Relaxed surfaces of Hf5B8In2 (R-3m)

Miller indices refer to the conventional cell with roughly a = 3.2 Å, c = 64.8 Å. A slab's termination, or an adsorbate's site, needn't be the most stable one. Unless it was free, the lattice is the bulk crystal's, which may come from another functional.

A (1 1 -2 12) slab (56 B, 35 Hf and 14 In atoms), relaxed in r2SCAN with the first 39 atoms held:
105
Lattice="5.4769 0 0 1.8256 22.4899 0 0 0 25.1867" pbc="T T F"
In 0.913 8.549 10.677
Hf 1.826 14.104 10.657
B 1.826 4.113 11.025
B 3.651 4.102 11.021
B 3.651 15.72 11.131
B 5.477 15.709 11.128
Hf 4.564 21.156 11.076
Hf 5.477 5.718 11.495
In 6.39 11.273 11.475
B 0.913 0.329 11.563
B 4.564 0.332 11.564
Hf 1.826 17.382 11.618
Hf 2.738 1.996 12.052
B 3.651 19.049 12.106
B 5.477 19.046 12.105
In 3.651 8.105 12.194
Hf 4.564 13.659 12.174
B 0.913 3.658 12.539
B 4.564 3.668 12.542
B 2.738 15.265 12.645
B 6.39 15.275 12.648
Hf 1.826 20.712 12.593
Hf 2.738 5.274 13.012
In 3.651 10.828 12.992
Hf 4.564 16.937 13.135
B 3.651 22.377 13.081
B 5.477 22.374 13.08
Hf 5.477 1.551 13.569
B 2.738 18.601 13.623
B 6.39 18.605 13.623
In 0.913 7.66 13.712
Hf 1.826 13.215 13.692
B 1.826 3.224 14.059
B 3.651 3.213 14.056
Hf 4.564 20.267 14.111
B 3.651 14.831 14.165
B 5.477 14.82 14.162
Hf 5.477 4.829 14.53
In 0.913 10.384 14.51
Hf 5.482 3.346 7.607
Hf 1.791 15.307 7.625
In 0.811 9.557 7.689
B 2.61 20.419 7.774
B 6.513 20.422 7.772
B 1.839 4.887 8.015
B 3.65 4.879 8.02
Hf 4.563 22.074 8.078
In 6.37 12.391 8.203
B 3.666 16.605 8.151
B 5.452 16.62 8.161
Hf 5.49 6.42 8.289
B 0.888 1.282 8.593
B 4.593 1.282 8.593
Hf 1.826 18.282 8.556
In 3.62 8.885 8.9
Hf 2.743 2.86 9.014
B 3.675 19.954 9.025
B 5.451 19.956 9.026
Hf 4.551 14.622 9.118
B 0.909 4.515 9.52
B 4.58 4.528 9.523
B 2.73 16.186 9.641
B 6.385 16.194 9.646
Hf 1.826 21.679 9.581
In 3.609 11.717 9.666
Hf 2.745 6.133 9.87
B 1.828 0.777 10.047
B 3.651 0.775 10.046
Hf 4.559 17.835 10.075
Hf 5.479 2.448 10.573
B 2.731 19.507 10.587
B 6.395 19.507 10.586
Hf 1.824 16.485 14.614
B 2.733 21.916 14.6
B 6.397 21.916 14.599
Hf 2.743 1.098 15.112
B 3.652 18.158 15.141
B 5.474 18.156 15.14
Hf 4.557 12.8 15.317
B 0.918 2.739 15.541
B 4.573 2.747 15.545
In 3.694 7.216 15.521
Hf 1.825 19.744 15.606
B 2.723 14.405 15.664
B 6.394 14.418 15.667
Hf 2.752 4.311 16.068
Hf 4.559 16.073 16.173
B 3.677 21.467 16.161
B 5.453 21.469 16.162
In 3.683 10.048 16.286
Hf 5.477 0.651 16.631
B 2.71 17.651 16.593
B 6.415 17.651 16.594
Hf 1.813 12.513 16.897
B 1.85 2.313 17.026
B 3.637 2.329 17.036
In 0.932 6.542 16.984
Hf 4.565 19.349 17.108
B 5.464 14.047 17.171
B 3.653 14.054 17.166
B 2.615 21.001 17.415
B 6.518 21.004 17.413
In 1.014 9.376 17.498
Hf 5.512 3.626 17.561
Hf 1.82 15.587 17.58

A (01-18) slab (32 B, 20 Hf and 8 In atoms), relaxed in r2SCAN with the first 24 atoms held:
60
Lattice="3.1621 0 0 0 22.7843 0 0 0 25.1281" pbc="T T F"
In 1.581 3.904 10.812
Hf 0 1.256 10.88
B 0 18.574 10.958
B 1.581 22.163 11.208
B 1.581 11.118 11.326
Hf 1.581 16.641 11.267
B 0 14.707 11.576
In 1.581 6.593 11.722
Hf 0 9.241 11.654
B 0 21.86 12.069
B 1.581 14.411 12.44
Hf 1.581 19.927 12.379
Hf 0 12.476 12.749
B 0 17.992 12.688
B 1.581 10.543 13.059
In 0 3.026 13.406
Hf 1.581 0.378 13.474
B 1.581 17.696 13.552
B 0 21.286 13.802
B 0 10.24 13.92
Hf 0 15.763 13.861
Hf 1.581 8.363 14.248
B 1.581 13.829 14.17
In 0 5.715 14.316
Hf 0 14.135 7.676
B 0 19.56 7.804
B 1.581 12.381 7.992
In 0 4.7 8.089
Hf 1.581 2.015 8.238
B 1.581 19.404 8.292
B 0 0.365 8.709
B 0 11.987 8.675
Hf 0 17.437 8.725
In 0 7.527 8.754
B 1.581 15.537 8.995
Hf 1.581 10.172 9.091
B 1.581 22.764 9.459
B 0 15.239 9.847
Hf 0 20.828 9.761
B 1.581 18.859 10.09
Hf 1.581 13.357 10.214
B 0 11.421 10.485
B 1.581 20.982 14.643
Hf 0 19.047 14.914
B 0 13.545 15.038
B 1.581 17.164 15.281
Hf 1.581 11.576 15.367
B 0 9.639 15.669
Hf 0 22.232 16.037
B 0 16.867 16.133
In 1.581 2.092 16.374
B 1.581 9.254 16.419
Hf 1.581 14.966 16.403
B 1.581 20.416 16.453
B 0 12.999 16.836
Hf 0 7.604 16.89
In 1.581 4.919 17.04
B 0 20.022 17.136
B 1.581 12.843 17.324
Hf 1.581 18.269 17.452
